Relaxed structures: Pm-3n Nb3Ge(110) on P-4m2 AlInAs2(100) [zincblende (110)]

2 cells of Nb3Ge(110) on 3 of AlInAs2(100), with [1-10] along [011]; the film is strained by −0.5% and −1.2% in the plane and +0.8% along its normal. The learned potential PET-MAD placed the film on the substrate, for up to three pairs of terminations. DFT then relaxed up to 6 Å on each side of the interface, with the rest of the substrate held and the rest of the film rigid, and the same atoms of each slab alone.

The interface (18 Al, 36 As, 16 Ge, 18 In and 48 Nb atoms), relaxed in r2SCAN+rVV10:
136
Lattice="4.1398 5.8982 0 -8.2796 5.8982 0 0 0 51.2" pbc="T T F"
As -2.072 4.077 6.851
As 2.068 4.076 6.851
As -2.072 9.975 6.851
In -4.142 5.458 7.506
In -0.002 5.458 7.506
In -4.142 11.356 7.506
Al -2.068 2.947 9.033
Al -6.208 8.846 9.033
Al -2.068 8.846 9.033
As 0.001 1.599 9.097
As -4.139 7.498 9.097
As 0.001 7.498 9.097
As -2.066 4.267 11.155
As 2.074 4.267 11.155
In -4.136 5.884 11.193
In 0.004 5.884 11.193
As -2.066 10.165 11.155
In -4.136 11.782 11.193
As 0 1.601 13.238
Al -2.07 2.949 13.238
Al 2.07 2.949 13.238
As -4.14 7.499 13.238
As 0 7.499 13.238
Al -2.07 8.847 13.238
In 0 0 15.308
As -2.07 4.297 15.308
As 2.07 4.297 15.308
In -4.14 5.898 15.308
In 0 5.898 15.308
As -2.07 10.195 15.308
As 0 1.601 17.378
Al -2.07 2.949 17.378
Al 2.07 2.949 17.378
As -4.14 7.499 17.378
As 0 7.499 17.378
Al -2.07 8.847 17.378
In 0 0 19.448
As -2.07 4.297 19.448
As 2.07 4.297 19.448
In -4.14 5.898 19.448
In 0 5.898 19.448
As -2.07 10.195 19.448
As 0 1.601 21.518
Al -2.07 2.949 21.518
Al 2.07 2.949 21.518
As -4.14 7.499 21.518
As 0 7.499 21.518
Al -2.07 8.847 21.518
In 0 0 23.588
As -2.07 4.297 23.588
As 2.07 4.297 23.588
In -4.14 5.898 23.588
In 0 5.898 23.588
As -2.07 10.195 23.588
As -0.033 7.631 25.511
As 0.063 1.609 25.575
Al -2.017 2.883 25.555
Al -6.138 8.84 25.709
As -4.094 7.435 25.818
Al -2.136 8.95 25.761
In -0.066 5.636 27.142
In -0.174 0.156 27.745
As -2.142 4.037 27.695
As 1.98 4.25 27.813
As -6.272 4.526 27.884
In -4.06 6.062 28.198
As -1.307 7.315 28.872
Al -0.601 2.6 29.145
Al -1.351 9.475 30.099
Al -1.316 4.997 30.151
As -5.34 7.983 30.319
As 2.715 6.4 30.421
Nb 1.272 4.064 30.649
Nb -2.998 7.074 30.881
Nb 0.3 7.299 30.917
Nb -3.86 10.302 30.936
Nb 0.781 1.32 31.872
Nb -3.395 4.252 31.945
Nb -1.315 2.783 31.955
Nb -5.492 5.726 31.973
Nb -0.777 5.761 32.725
Nb -1.893 8.663 32.705
Nb -4.892 8.759 32.811
Nb 2.236 5.629 32.859
Ge 0.743 3.51 33.736
Ge -3.375 6.49 33.718
Ge 0.726 7.922 33.707
Ge -3.403 10.904 33.733
Nb -0.797 1.335 34.578
Nb -1.858 4.249 34.593
Nb -4.927 4.253 34.605
Nb -5.986 7.2 34.585
Nb 2.81 4.262 35.523
Nb 0.753 5.729 35.514
Nb -1.323 7.2 35.509
Nb -3.402 8.675 35.513
Nb -2.882 2.773 36.419
Nb 0.224 2.781 36.419
Nb -7.022 5.722 36.419
Nb -3.915 5.731 36.419
Ge -1.33 4.988 37.338
Ge 2.811 6.462 37.339
Ge -5.47 7.937 37.338
Ge -1.329 9.411 37.339
Nb 1.257 4.249 38.26
Nb -2.882 7.199 38.26
Nb 0.223 7.202 38.259
Nb -3.916 10.152 38.259
Nb 0.74 1.304 39.17
Nb -1.329 2.777 39.165
Nb -3.4 4.253 39.17
Nb -5.469 5.726 39.165
Nb -0.809 5.728 40.093
Nb 2.29 5.728 40.094
Nb -4.949 8.677 40.093
Nb -1.85 8.677 40.094
Ge 0.751 3.53 40.98
Ge -3.389 6.48 40.98
Ge 0.73 7.923 40.976
Ge -3.41 10.873 40.976
Nb -0.756 1.384 41.898
Nb -1.903 4.176 41.894
Nb -4.896 4.333 41.898
Nb -6.043 7.125 41.894
Nb 2.813 4.254 42.826
Nb 0.742 5.729 42.817
Nb -1.327 7.203 42.826
Nb -3.398 8.678 42.817
Nb -2.945 2.682 43.791
Nb 0.293 2.884 43.793
Nb -7.085 5.631 43.791
Nb -3.847 5.833 43.793
Ge -1.36 4.941 44.406
Ge 2.845 6.514 44.405
Ge -5.5 7.891 44.406
Ge -1.295 9.463 44.405

The strained slab of Pm-3n Nb3Ge(110) alone (16 Ge and 48 Nb atoms), relaxed in r2SCAN+rVV10:
64
Lattice="4.1398 5.8982 0 -8.2796 5.8982 0 0 0 26.88" pbc="T T F"
Nb 1.143 4.073 6.788
Nb -2.996 7.022 6.788
Nb 0.384 7.41 6.788
Nb -3.756 10.359 6.788
Nb 0.765 1.316 7.698
Nb -1.305 2.791 7.692
Nb -3.375 4.266 7.698
Nb -5.445 5.74 7.692
Nb 2.3 5.713 8.311
Nb -0.771 5.768 8.31
Nb -4.911 8.717 8.31
Nb -1.84 8.662 8.311
Ge 0.773 3.542 9.445
Ge -3.367 6.491 9.445
Ge 0.755 7.939 9.444
Ge -3.384 10.888 9.444
Nb -0.787 1.317 10.32
Nb -4.927 4.266 10.32
Nb -1.824 4.266 10.32
Nb -5.964 7.216 10.32
Nb 2.835 4.266 11.209
Nb 0.764 5.74 11.204
Nb -1.305 7.215 11.209
Nb -3.376 8.689 11.204
Nb -2.859 2.787 12.112
Nb 0.248 2.796 12.112
Nb -6.998 5.736 12.112
Nb -3.892 5.745 12.112
Ge -1.306 5.002 13.03
Ge 2.835 6.476 13.032
Ge -5.446 7.951 13.03
Ge -1.305 9.425 13.032
Nb 1.281 4.264 13.953
Nb -2.859 7.213 13.953
Nb 0.247 7.217 13.952
Nb -3.893 10.166 13.952
Nb 0.763 1.318 14.862
Nb -1.305 2.791 14.858
Nb -3.376 4.267 14.862
Nb -5.445 5.74 14.858
Nb -0.785 5.742 15.786
Nb 2.314 5.742 15.787
Nb -4.925 8.691 15.786
Nb -1.826 8.691 15.787
Ge 0.774 3.545 16.672
Ge -3.365 6.494 16.672
Ge 0.753 7.938 16.669
Ge -3.386 10.887 16.669
Nb -0.732 1.399 17.591
Nb -1.879 4.19 17.587
Nb -4.872 4.348 17.591
Nb -6.019 7.139 17.587
Nb 2.837 4.268 18.518
Nb 0.766 5.743 18.51
Nb -1.303 7.217 18.518
Nb -3.374 8.693 18.51
Nb -2.921 2.696 19.483
Nb 0.317 2.898 19.486
Nb -7.061 5.645 19.483
Nb -3.823 5.847 19.486
Ge -1.336 4.956 20.099
Ge 2.869 6.528 20.098
Ge -5.476 7.905 20.099
Ge -1.271 9.477 20.098

The interface (18 Al, 36 As, 16 Ge, 18 In and 48 Nb atoms), relaxed in r2SCAN+rVV10:
136
Lattice="4.1398 5.8982 0 -8.2796 5.8982 0 0 0 51.2" pbc="T T F"
As -0.004 1.471 6.672
As -4.144 7.369 6.672
As -0.004 7.369 6.672
Al -2.074 2.555 7.415
Al -6.213 8.454 7.415
Al -2.074 8.454 7.415
In 0.002 0.035 8.903
In -4.138 5.933 8.903
In 0.002 5.933 8.903
As -2.07 4.321 9.082
As 2.07 4.321 9.082
As -2.069 10.219 9.082
As 0 1.577 11.069
Al -2.07 2.933 11.124
As -4.14 7.475 11.069
As 0 7.475 11.069
Al -6.21 8.831 11.124
Al -2.07 8.831 11.124
In 0 0 13.167
As -2.07 4.297 13.167
As 2.07 4.297 13.167
In -4.14 5.898 13.167
In 0 5.898 13.167
As -2.07 10.195 13.167
As 0 1.601 15.237
Al -2.07 2.949 15.237
Al 2.07 2.949 15.237
As -4.14 7.499 15.237
As 0 7.499 15.237
Al -2.07 8.847 15.237
In 0 0 17.307
As -2.07 4.297 17.307
As 2.07 4.297 17.307
In -4.14 5.898 17.307
In 0 5.898 17.307
As -2.07 10.195 17.307
As 0 1.601 19.377
Al -2.07 2.949 19.377
Al 2.07 2.949 19.377
As -4.14 7.499 19.377
As 0 7.499 19.377
Al -2.07 8.847 19.377
In 0 0 21.447
As -2.07 4.297 21.447
As 2.07 4.297 21.447
In -4.14 5.898 21.447
In 0 5.898 21.447
As -2.07 10.195 21.447
As 0 1.601 23.517
Al -2.07 2.949 23.517
Al 2.07 2.949 23.517
As -4.14 7.499 23.517
As 0 7.499 23.517
Al -2.07 8.847 23.517
As 2.04 4.418 25.411
As -2.023 10.211 25.481
As -2.045 4.357 25.641
In -4.107 11.77 25.572
In -4.113 5.971 25.677
In -0.006 6.04 25.757
Al -6.232 8.756 27.232
Al -2.146 8.895 27.538
As -0.038 1.569 27.662
Al -2.074 3.083 27.759
As -4.191 7.494 27.86
As -0.032 7.582 27.995
As 1.357 4.264 29.063
In -5.673 5.057 29.073
In 1.602 6.632 30.054
In -7.116 7.461 30.108
As -2.632 4.818 30.294
As -2.923 9.075 30.569
Nb -4.318 6.812 30.825
Nb -1.179 7.162 31.037
Nb -0.307 3.917 31.068
Nb -5.293 10.042 31.105
Nb -4.811 4.035 32.034
Nb -2.804 2.609 32.173
Nb -6.932 5.423 32.159
Nb -0.719 1.044 32.287
Nb 0.791 5.477 32.818
Nb -6.42 8.445 32.847
Nb -2.221 5.551 32.901
Nb -3.361 8.315 33
Ge -0.689 3.322 33.901
Ge -4.863 6.204 33.906
Ge -0.737 7.701 33.879
Ge -4.893 10.575 33.883
Nb -3.318 4.018 34.756
Nb -7.441 6.949 34.768
Nb 1.858 6.97 34.776
Nb -2.254 9.911 34.756
Nb 1.352 4.003 35.688
Nb -0.723 5.471 35.678
Nb -2.795 6.95 35.681
Nb -4.849 8.432 35.676
Nb -1.235 2.527 36.59
Nb -5.375 5.476 36.59
Nb -0.202 8.416 36.59
Nb -4.342 11.365 36.59
Ge -2.79 4.733 37.509
Ge 1.352 6.207 37.51
Ge -6.929 7.682 37.509
Ge -2.788 9.156 37.51
Nb -0.202 3.995 38.431
Nb -4.342 6.944 38.431
Nb -1.236 6.948 38.43
Nb -5.376 9.897 38.43
Nb -0.72 1.049 39.341
Nb -2.789 2.522 39.336
Nb -4.86 3.998 39.341
Nb -6.929 5.471 39.336
Nb -2.268 5.473 40.264
Nb 0.831 5.473 40.265
Nb -6.408 8.422 40.264
Nb -3.309 8.422 40.265
Ge -0.73 7.669 41.147
Ge -4.87 10.618 41.147
Ge -0.709 3.276 41.151
Ge -4.849 6.225 41.151
Nb -3.363 3.921 42.066
Nb -7.503 6.871 42.066
Nb 1.924 7.028 42.069
Nb -2.215 9.977 42.069
Nb 1.353 3.999 42.997
Nb -0.717 5.475 42.988
Nb -2.786 6.948 42.997
Nb -4.857 8.424 42.988
Nb -1.166 2.629 43.964
Nb -5.306 5.578 43.964
Nb -0.265 8.325 43.962
Nb -4.405 11.275 43.962
Ge -2.82 4.687 44.577
Ge 1.386 6.259 44.576
Ge -6.959 7.636 44.577
Ge -2.754 9.208 44.576

The interface (18 Al, 36 As, 16 Ge, 18 In and 48 Nb atoms), relaxed in r2SCAN+rVV10:
136
Lattice="4.1398 5.8982 0 -8.2796 5.8982 0 0 0 51.2" pbc="T T F"
As -2.072 4.077 6.509
As 2.068 4.076 6.509
As -2.072 9.975 6.509
In -4.142 5.458 7.164
In -0.002 5.458 7.164
In -4.142 11.356 7.164
Al -2.068 2.947 8.691
Al -6.208 8.846 8.691
Al -2.068 8.846 8.691
As 0.001 1.599 8.755
As -4.139 7.498 8.755
As 0.001 7.498 8.755
As -2.066 4.267 10.813
As 2.074 4.267 10.813
As -2.066 10.165 10.813
In -4.136 5.884 10.851
In 0.004 5.884 10.851
In -4.136 11.782 10.851
As 0 1.601 12.896
Al -2.07 2.949 12.896
Al 2.07 2.949 12.896
As -4.14 7.499 12.896
As 0 7.499 12.896
Al -2.07 8.847 12.896
In 0 0 14.966
As -2.07 4.297 14.966
As 2.07 4.297 14.966
In -4.14 5.898 14.966
In 0 5.898 14.966
As -2.07 10.195 14.966
As 0 1.601 17.036
Al -2.07 2.949 17.036
Al 2.07 2.949 17.036
As -4.14 7.499 17.036
As 0 7.499 17.036
Al -2.07 8.847 17.036
In 0 0 19.106
As -2.07 4.297 19.106
As 2.07 4.297 19.106
In -4.14 5.898 19.106
In 0 5.898 19.106
As -2.07 10.195 19.106
As 0 1.601 21.176
Al -2.07 2.949 21.176
Al 2.07 2.949 21.176
As -4.14 7.499 21.176
As 0 7.499 21.176
Al -2.07 8.847 21.176
In 0 0 23.246
As -2.07 4.297 23.246
As 2.07 4.297 23.246
In -4.14 5.898 23.246
In 0 5.898 23.246
As -2.07 10.195 23.246
As 0.001 7.584 25.213
Al -2.144 8.801 25.233
Al -2.027 2.931 25.296
As 0.018 1.586 25.373
Al 2.071 2.995 25.403
As -4.189 7.444 25.371
In 0.081 5.866 27.114
As -2.189 10.177 27.216
As -2.019 4.269 27.345
In -4.166 5.747 27.398
In 4.055 5.926 27.508
As 2.054 4.243 27.598
Al -2.506 8.673 29.095
As -0.709 7.068 29.298
As 0.299 1.76 29.657
Al -1.297 3.96 29.687
As -4.476 6.957 29.727
Al 1.801 3.716 30.271
Ge -2.465 1.878 30.683
Ge -6.533 4.859 30.695
Nb 0.039 5.682 31.336
Nb 3.414 5.814 31.252
Nb -3.957 8.715 31.404
Nb -0.743 8.803 31.371
Nb -4.353 5.701 32.131
Nb -6.475 7.211 32.062
Nb -0.276 2.814 32.256
Nb -2.414 4.171 32.347
Nb 2.319 4.275 33.044
Nb -1.812 7.227 33.09
Nb 1.218 7.118 33.19
Nb -2.905 10.128 33.231
Ge -0.291 0.573 34.009
Ge -4.455 7.908 34.048
Ge -4.458 3.498 34.107
Ge -0.304 4.969 34.096
Nb 1.244 2.77 34.917
Nb -1.846 2.781 34.966
Nb -2.893 5.747 34.962
Nb -5.973 5.751 34.979
Nb 1.782 5.71 35.868
Nb -0.296 7.173 35.881
Nb -2.372 8.663 35.897
Nb -4.445 10.16 35.881
Nb 0.219 1.276 36.776
Nb -3.921 4.225 36.776
Nb -0.814 4.234 36.776
Nb -4.954 7.183 36.776
Ge -2.367 2.016 37.696
Ge 1.771 3.491 37.695
Ge -6.506 4.965 37.696
Ge -2.368 6.441 37.695
Nb 0.219 5.702 38.617
Nb 3.325 5.706 38.616
Nb -3.921 8.651 38.617
Nb -0.815 8.655 38.616
Nb -0.298 2.755 39.505
Nb -2.369 4.227 39.5
Nb -4.437 5.704 39.505
Nb -6.508 7.176 39.5
Nb 2.301 4.243 40.445
Nb -1.839 7.192 40.445
Nb 1.269 7.203 40.469
Nb -2.871 10.152 40.469
Ge -0.302 0.537 41.281
Ge -4.442 3.486 41.281
Ge -0.302 4.962 41.291
Ge -4.441 7.911 41.291
Nb 1.205 2.689 42.215
Nb -2.935 5.638 42.215
Nb -1.809 2.814 42.39
Nb -5.949 5.763 42.39
Nb 1.771 5.678 43.11
Nb -0.311 7.173 43.108
Nb -2.369 8.627 43.11
Nb -4.451 10.122 43.108
Nb 0.175 1.239 43.98
Nb -3.965 4.188 43.98
Nb -0.679 4.43 44.064
Nb -4.819 7.379 44.064
Ge 1.73 3.433 44.738
Ge -2.409 6.382 44.738

The strained slab of Pm-3n Nb3Ge(110) alone (16 Ge and 48 Nb atoms), relaxed in r2SCAN+rVV10:
64
Lattice="4.1398 5.8982 0 -8.2796 5.8982 0 0 0 28" pbc="T T F"
Ge -2.382 2.018 6.908
Ge -6.521 4.967 6.907
Nb 3.48 5.951 7.624
Nb -0.66 8.9 7.624
Nb 0.185 5.698 7.724
Nb -3.951 8.644 7.723
Nb -0.305 2.765 8.596
Nb -2.374 4.228 8.591
Nb -4.445 5.713 8.596
Nb -6.514 7.178 8.591
Nb 2.307 4.277 9.283
Nb -1.832 7.227 9.283
Nb 1.206 7.127 9.449
Nb -2.935 10.077 9.449
Ge -0.314 0.538 10.371
Ge -4.454 3.487 10.371
Ge -0.313 4.967 10.397
Ge -4.453 7.916 10.396
Nb -1.855 2.765 11.28
Nb 1.25 2.775 11.266
Nb -5.995 5.714 11.28
Nb -2.89 5.724 11.266
Nb 1.763 5.699 12.172
Nb -0.32 7.18 12.167
Nb -2.377 8.648 12.172
Nb -4.46 10.129 12.167
Nb 0.199 1.27 13.08
Nb -3.94 4.22 13.08
Nb -0.834 4.228 13.08
Nb -4.973 7.177 13.08
Ge -2.386 2.011 14
Ge 1.752 3.486 13.998
Ge -6.526 4.96 14
Ge -2.388 6.435 13.998
Nb 0.199 5.696 14.921
Nb 3.305 5.7 14.92
Nb -3.94 8.646 14.921
Nb -0.835 8.649 14.92
Nb -0.317 2.749 15.809
Nb -2.388 4.222 15.804
Nb -4.457 5.698 15.809
Nb -6.528 7.171 15.804
Nb 2.281 4.237 16.748
Nb -1.858 7.187 16.748
Nb 1.249 7.198 16.773
Nb -2.891 10.147 16.773
Ge -0.322 0.531 17.585
Ge -4.462 3.48 17.585
Ge -0.321 4.957 17.595
Ge -4.461 7.906 17.595
Nb 1.185 2.684 18.519
Nb -2.955 5.633 18.519
Nb -1.829 2.809 18.694
Nb -5.968 5.758 18.694
Nb 1.751 5.673 19.414
Nb -0.331 7.167 19.412
Nb -2.389 8.622 19.414
Nb -4.471 10.116 19.412
Nb 0.155 1.234 20.284
Nb -3.985 4.183 20.284
Nb -0.699 4.424 20.368
Nb -4.839 7.373 20.368
Ge 1.711 3.427 21.041
Ge -2.429 6.377 21.041
